Relaxed structures from a DFT study of SiH2I2 adsorbed on bare α-quartz SiO2(0001), closed by siloxane bridges

They can include metastable forms and reference structures, such as a clean host or a free molecule. Learned potentials proposed many of the starting structures, and made any amorphous part.

A slab (H16I2O77Si36), relaxed in r2SCAN+rVV10 with the first 56 atoms held:
131
Lattice="12.8783 0 0 -6.4392 11.153 0 0 0 29" pbc="T T F"
O 4.898 0.035 5
H 0.004 0.703 5.009
O 0.299 1.628 5
H 8.283 2.296 5.009
O 8.578 3.221 5
H 3.683 3.89 5.009
O 3.978 4.815 5
H -0.916 5.483 5.009
O -0.621 6.408 5
H 7.363 7.076 5.009
O 7.658 8.001 5
H 2.764 8.669 5.009
O 3.058 9.595 5
H -1.836 10.263 5.009
H 6.634 0.006 5.192
H 2.035 1.599 5.192
H 10.314 3.192 5.192
H 5.714 4.786 5.192
H 1.115 6.379 5.192
H -3.485 7.972 5.192
H 4.794 9.565 5.192
O 7.541 0.274 5.441
O 2.942 1.867 5.441
O -1.658 3.46 5.441
O 6.621 5.053 5.441
O 2.022 6.647 5.441
O -2.578 8.24 5.441
O 5.701 9.833 5.441
Si 4.106 0.968 6.098
Si -0.493 2.562 6.098
Si 7.786 4.155 6.098
Si 3.187 5.748 6.098
Si -1.413 7.341 6.098
Si 6.866 8.935 6.098
Si 2.267 10.528 6.098
O 9.677 0.513 6.697
O 5.077 2.107 6.697
O 0.478 3.7 6.697
O 8.757 5.293 6.697
O 4.157 6.887 6.697
O -0.442 8.48 6.697
O -5.042 10.073 6.697
O -0.869 1.538 7.291
O 7.41 3.131 7.291
O 2.81 4.724 7.291
O -1.789 6.317 7.291
O 6.49 7.911 7.291
O 1.891 9.504 7.291
O -2.709 11.097 7.291
Si 10.744 0.739 7.89
Si 6.144 2.333 7.89
Si 1.545 3.926 7.89
Si -3.054 5.519 7.89
Si 5.224 7.113 7.89
Si 0.625 8.706 7.89
Si -3.974 10.299 7.89
O 6.544 0.88 8.455
O 1.944 2.474 8.459
O 10.227 4.067 8.456
O 5.622 5.66 8.459
O 1.024 7.253 8.457
O -3.576 8.846 8.458
O 4.709 10.44 8.455
O 10.155 1.574 9.135
O 5.555 3.168 9.135
O 0.951 4.761 9.133
O -3.646 6.353 9.133
O 4.635 7.948 9.134
O 0.034 9.54 9.134
O -4.563 11.134 9.134
Si 1.862 1.481 9.72
Si 10.144 3.075 9.719
Si 5.542 4.668 9.72
Si 0.94 6.26 9.718
Si -3.66 7.853 9.719
Si 4.624 9.449 9.717
Si 0.021 11.041 9.717
O 7.702 0.241 10.689
O 0.549 1.584 10.671
O 3.104 1.839 10.691
O 8.83 3.185 10.666
O -1.492 3.43 10.69
O 4.231 4.771 10.672
O 6.786 5.024 10.691
O -0.369 6.368 10.672
O 2.186 6.611 10.687
O 7.907 7.958 10.67
O -2.415 8.204 10.689
O 3.309 9.559 10.662
O 5.865 9.802 10.691
O -1.293 11.148 10.664
Si 7.831 0.32 12.304
Si 0.506 1.433 12.296
Si 3.23 1.912 12.307
Si 8.788 3.026 12.291
Si -1.367 3.506 12.306
Si 4.19 4.617 12.297
Si 6.913 5.096 12.306
Si -0.41 6.214 12.297
Si 2.317 6.688 12.3
Si 7.865 7.806 12.295
Si -2.289 8.284 12.304
Si 3.269 9.4 12.285
Si 5.991 9.878 12.307
Si -1.335 10.995 12.289
O 8.87 1.472 12.695
O 4.264 3.066 12.711
O -0.335 4.663 12.71
O 7.944 6.254 12.71
O 3.349 7.847 12.695
O -1.257 9.443 12.702
O -5.857 11.035 12.711
O 1.916 10.048 12.847
O 3.758 0.494 12.854
O 6.376 0.598 12.931
O -0.84 2.09 12.857
O 1.777 2.192 12.937
O 7.441 3.678 12.854
O 10.057 3.786 12.934
O 2.843 5.275 12.857
O 5.46 5.375 12.938
O -1.753 6.874 12.862
O 0.864 6.972 12.937
O 6.519 8.461 12.857
O -3.742 8.564 12.934
O 4.535 10.158 12.934
H 0.079 9.125 15.006
H 2.419 8.462 15.319
Si 1.243 9.13 15.908
I 8.288 0.295 16.381
I 0.643 7.921 17.937

A slab (H16I2O77Si36), relaxed in r2SCAN+rVV10 with the first 56 atoms held:
131
Lattice="12.8783 0 0 -6.4392 11.153 0 0 0 29" pbc="T T F"
O 4.898 0.035 5
H 0.004 0.703 5.009
O 0.299 1.628 5
H 8.283 2.296 5.009
O 8.578 3.221 5
H 3.683 3.89 5.009
O 3.978 4.815 5
H -0.916 5.483 5.009
O -0.621 6.408 5
H 7.363 7.076 5.009
O 7.658 8.001 5
H 2.764 8.669 5.009
O 3.058 9.595 5
H -1.836 10.263 5.009
H 6.634 0.006 5.192
H 2.035 1.599 5.192
H 10.314 3.192 5.192
H 5.714 4.786 5.192
H 1.115 6.379 5.192
H -3.485 7.972 5.192
H 4.794 9.565 5.192
O 7.541 0.274 5.441
O 2.942 1.867 5.441
O -1.658 3.46 5.441
O 6.621 5.053 5.441
O 2.022 6.647 5.441
O -2.578 8.24 5.441
O 5.701 9.833 5.441
Si 4.106 0.968 6.098
Si -0.493 2.562 6.098
Si 7.786 4.155 6.098
Si 3.187 5.748 6.098
Si -1.413 7.341 6.098
Si 6.866 8.935 6.098
Si 2.267 10.528 6.098
O 9.677 0.513 6.697
O 5.077 2.107 6.697
O 0.478 3.7 6.697
O 8.757 5.293 6.697
O 4.157 6.887 6.697
O -0.442 8.48 6.697
O -5.042 10.073 6.697
O -0.869 1.538 7.291
O 7.41 3.131 7.291
O 2.81 4.724 7.291
O -1.789 6.317 7.291
O 6.49 7.911 7.291
O 1.891 9.504 7.291
O -2.709 11.097 7.291
Si 10.744 0.739 7.89
Si 6.144 2.333 7.89
Si 1.545 3.926 7.89
Si -3.054 5.519 7.89
Si 5.224 7.113 7.89
Si 0.625 8.706 7.89
Si -3.974 10.299 7.89
O 6.542 0.879 8.454
O 1.949 2.473 8.453
O 10.227 4.067 8.456
O 5.625 5.661 8.457
O 1.023 7.253 8.457
O -3.575 8.847 8.458
O 4.705 10.438 8.453
O 10.156 1.574 9.135
O 5.557 3.168 9.135
O 0.954 4.759 9.134
O -3.644 6.354 9.134
O 4.63 7.946 9.133
O 0.033 9.54 9.133
O -4.564 11.135 9.134
Si 1.865 1.483 9.716
Si 10.144 3.075 9.718
Si 5.543 4.669 9.719
Si 0.942 6.26 9.718
Si -3.656 7.854 9.719
Si 4.62 9.447 9.714
Si 0.019 11.04 9.716
O 7.703 0.243 10.684
O 0.551 1.595 10.662
O 3.107 1.837 10.688
O 8.83 3.186 10.666
O -1.493 3.428 10.692
O 4.231 4.774 10.668
O 6.786 5.026 10.689
O -0.369 6.365 10.67
O 2.186 6.614 10.687
O 7.911 7.959 10.67
O -2.412 8.208 10.689
O 3.311 9.558 10.666
O 5.869 9.798 10.679
O -1.292 11.146 10.666
Si 7.83 0.318 12.299
Si 0.512 1.437 12.286
Si 3.235 1.913 12.303
Si 8.786 3.029 12.29
Si -1.366 3.505 12.306
Si 4.189 4.621 12.293
Si 6.912 5.1 12.305
Si -0.409 6.213 12.295
Si 2.316 6.692 12.302
Si 7.869 7.806 12.295
Si -2.285 8.284 12.305
Si 3.269 9.4 12.291
Si 5.999 9.878 12.292
Si -1.332 10.993 12.292
O 8.863 1.476 12.698
O 4.267 3.069 12.706
O -0.334 4.661 12.709
O 7.944 6.255 12.709
O 3.352 7.848 12.696
O -1.253 9.441 12.705
O -5.847 11.035 12.69
O 3.76 0.495 12.853
O 6.378 0.6 12.93
O -0.835 2.087 12.856
O 1.78 2.194 12.931
O 7.44 3.682 12.853
O 10.058 3.78 12.937
O 2.842 5.276 12.854
O 5.458 5.38 12.934
O -1.756 6.868 12.856
O 0.862 6.973 12.933
O 6.522 8.465 12.854
O -3.738 8.565 12.935
O 1.923 10.057 12.85
O 4.544 10.168 12.92
H 10.216 1.007 14.973
H 5.923 11.038 15.356
Si 11.034 0.217 15.908
I 3.423 9.283 16.392
I 11.382 1.547 17.92

A slab (H16I2O77Si36), relaxed in r2SCAN+rVV10 with the first 56 atoms held:
131
Lattice="12.8783 0 0 -6.4392 11.153 0 0 0 29" pbc="T T F"
O 4.898 0.035 5
H 0.004 0.703 5.009
O 0.299 1.628 5
H 8.283 2.296 5.009
O 8.578 3.221 5
H 3.683 3.89 5.009
O 3.978 4.815 5
H -0.916 5.483 5.009
O -0.621 6.408 5
H 7.363 7.076 5.009
O 7.658 8.001 5
H 2.764 8.669 5.009
O 3.058 9.595 5
H -1.836 10.263 5.009
H 6.634 0.006 5.192
H 2.035 1.599 5.192
H 10.314 3.192 5.192
H 5.714 4.786 5.192
H 1.115 6.379 5.192
H -3.485 7.972 5.192
H 4.794 9.565 5.192
O 7.541 0.274 5.441
O 2.942 1.867 5.441
O -1.658 3.46 5.441
O 6.621 5.053 5.441
O 2.022 6.647 5.441
O -2.578 8.24 5.441
O 5.701 9.833 5.441
Si 4.106 0.968 6.098
Si -0.493 2.562 6.098
Si 7.786 4.155 6.098
Si 3.187 5.748 6.098
Si -1.413 7.341 6.098
Si 6.866 8.935 6.098
Si 2.267 10.528 6.098
O 9.677 0.513 6.697
O 5.077 2.107 6.697
O 0.478 3.7 6.697
O 8.757 5.293 6.697
O 4.157 6.887 6.697
O -0.442 8.48 6.697
O -5.042 10.073 6.697
O -0.869 1.538 7.291
O 7.41 3.131 7.291
O 2.81 4.724 7.291
O -1.789 6.317 7.291
O 6.49 7.911 7.291
O 1.891 9.504 7.291
O -2.709 11.097 7.291
Si 10.744 0.739 7.89
Si 6.144 2.333 7.89
Si 1.545 3.926 7.89
Si -3.054 5.519 7.89
Si 5.224 7.113 7.89
Si 0.625 8.706 7.89
Si -3.974 10.299 7.89
O 6.542 0.88 8.457
O 1.951 2.474 8.454
O 10.225 4.066 8.456
O 5.625 5.661 8.457
O 1.024 7.254 8.459
O -3.574 8.847 8.459
O 4.702 10.438 8.455
O 10.155 1.574 9.135
O 5.556 3.168 9.135
O 0.956 4.761 9.135
O -3.643 6.354 9.134
O 4.627 7.945 9.132
O 0.033 9.54 9.133
O -4.566 11.135 9.133
Si 1.864 1.484 9.716
Si 10.142 3.075 9.719
Si 5.542 4.669 9.72
Si 0.943 6.261 9.72
Si -3.655 7.854 9.72
Si 4.617 9.445 9.715
Si 0.019 11.04 9.718
O 7.704 0.239 10.687
O 0.55 1.601 10.661
O 3.107 1.833 10.689
O 8.829 3.183 10.666
O -1.495 3.43 10.692
O 4.229 4.774 10.669
O 6.785 5.025 10.69
O -0.369 6.363 10.671
O 2.186 6.618 10.691
O 7.912 7.958 10.671
O -2.412 8.209 10.691
O 3.306 9.554 10.666
O 5.862 9.793 10.683
O -1.291 11.145 10.67
Si 7.83 0.32 12.301
Si 0.51 1.435 12.285
Si 3.232 1.911 12.305
Si 8.786 3.03 12.291
Si -1.367 3.502 12.307
Si 4.187 4.62 12.294
Si 6.911 5.099 12.306
Si -0.412 6.21 12.296
Si 2.313 6.692 12.306
Si 7.869 7.804 12.296
Si -2.286 8.284 12.307
Si 3.269 9.401 12.289
Si 6 9.875 12.297
Si -1.334 10.992 12.296
O 8.861 1.477 12.701
O 4.264 3.068 12.707
O -0.336 4.659 12.711
O 7.945 6.253 12.71
O 3.343 7.851 12.709
O -1.255 9.441 12.711
O -5.84 11.031 12.673
O 3.76 0.496 12.858
O 6.378 0.597 12.934
O -0.839 2.082 12.853
O 1.778 2.193 12.932
O 7.439 3.682 12.854
O 10.058 3.78 12.938
O 2.841 5.277 12.856
O 5.457 5.379 12.935
O -1.758 6.867 12.857
O 0.859 6.971 12.936
O 6.518 8.458 12.851
O -3.74 8.563 12.937
O 1.927 10.062 12.86
O 4.543 10.162 12.926
H 10.216 0.911 15.026
H 3.357 9.721 15.608
Si 3.98 10.995 16.019
I 6.38 10.629 16.275
I 9.386 0.542 18.112

A slab (H16I2O77Si36), relaxed in r2SCAN+rVV10 with the first 56 atoms held:
131
Lattice="12.8783 0 0 -6.4392 11.153 0 0 0 29" pbc="T T F"
O 4.898 0.035 5
H 0.004 0.703 5.009
O 0.299 1.628 5
H 8.283 2.296 5.009
O 8.578 3.221 5
H 3.683 3.89 5.009
O 3.978 4.815 5
H -0.916 5.483 5.009
O -0.621 6.408 5
H 7.363 7.076 5.009
O 7.658 8.001 5
H 2.764 8.669 5.009
O 3.058 9.595 5
H -1.836 10.263 5.009
H 6.634 0.006 5.192
H 2.035 1.599 5.192
H 10.314 3.192 5.192
H 5.714 4.786 5.192
H 1.115 6.379 5.192
H -3.485 7.972 5.192
H 4.794 9.565 5.192
O 7.541 0.274 5.441
O 2.942 1.867 5.441
O -1.658 3.46 5.441
O 6.621 5.053 5.441
O 2.022 6.647 5.441
O -2.578 8.24 5.441
O 5.701 9.833 5.441
Si 4.106 0.968 6.098
Si -0.493 2.562 6.098
Si 7.786 4.155 6.098
Si 3.187 5.748 6.098
Si -1.413 7.341 6.098
Si 6.866 8.935 6.098
Si 2.267 10.528 6.098
O 9.677 0.513 6.697
O 5.077 2.107 6.697
O 0.478 3.7 6.697
O 8.757 5.293 6.697
O 4.157 6.887 6.697
O -0.442 8.48 6.697
O -5.042 10.073 6.697
O -0.869 1.538 7.291
O 7.41 3.131 7.291
O 2.81 4.724 7.291
O -1.789 6.317 7.291
O 6.49 7.911 7.291
O 1.891 9.504 7.291
O -2.709 11.097 7.291
Si 10.744 0.739 7.89
Si 6.144 2.333 7.89
Si 1.545 3.926 7.89
Si -3.054 5.519 7.89
Si 5.224 7.113 7.89
Si 0.625 8.706 7.89
Si -3.974 10.299 7.89
O 6.54 0.879 8.455
O 1.948 2.474 8.455
O 10.223 4.066 8.459
O 5.625 5.661 8.459
O 1.022 7.252 8.456
O -3.575 8.847 8.459
O 4.707 10.439 8.453
O 10.157 1.573 9.136
O 5.556 3.168 9.135
O 0.951 4.759 9.133
O -3.643 6.354 9.134
O 4.631 7.947 9.133
O 0.038 9.541 9.136
O -4.564 11.135 9.134
Si 1.864 1.482 9.717
Si 10.142 3.074 9.721
Si 5.543 4.668 9.721
Si 0.94 6.259 9.718
Si -3.657 7.854 9.721
Si 4.621 9.448 9.714
Si 0.022 11.042 9.719
O 7.704 0.253 10.687
O 0.55 1.59 10.664
O 3.106 1.836 10.69
O 8.831 3.177 10.672
O -1.493 3.432 10.692
O 4.231 4.772 10.671
O 6.787 5.022 10.692
O -0.371 6.366 10.67
O 2.185 6.609 10.686
O 7.909 7.958 10.671
O -2.414 8.209 10.692
O 3.309 9.56 10.662
O 5.867 9.799 10.683
O -1.29 11.144 10.67
Si 7.83 0.319 12.303
Si 0.509 1.435 12.288
Si 3.234 1.911 12.305
Si 8.788 3.024 12.297
Si -1.366 3.507 12.307
Si 4.188 4.619 12.296
Si 6.912 5.097 12.307
Si -0.41 6.215 12.296
Si 2.315 6.689 12.301
Si 7.867 7.805 12.297
Si -2.287 8.284 12.308
Si 3.264 9.398 12.287
Si 5.994 9.877 12.296
Si -1.332 10.992 12.295
O 8.864 1.472 12.713
O 4.265 3.067 12.709
O -0.334 4.663 12.711
O 7.943 6.254 12.712
O 3.353 7.845 12.689
O -1.256 9.441 12.711
O -5.855 11.036 12.7
O 1.916 10.051 12.843
O 3.759 0.494 12.855
O 6.377 0.599 12.935
O -0.837 2.088 12.855
O 1.779 2.191 12.933
O 7.441 3.681 12.857
O 10.059 3.78 12.94
O 2.841 5.274 12.856
O 5.459 5.377 12.937
O -1.757 6.869 12.858
O 0.863 6.973 12.933
O 6.519 8.464 12.856
O -3.741 8.564 12.938
O 4.537 10.162 12.924
H 10.549 0.892 15.135
H 5.979 10.493 15.45
Si 4.733 11.045 16.021
I 3.163 9.207 16.356
I 11.742 0.98 18.125
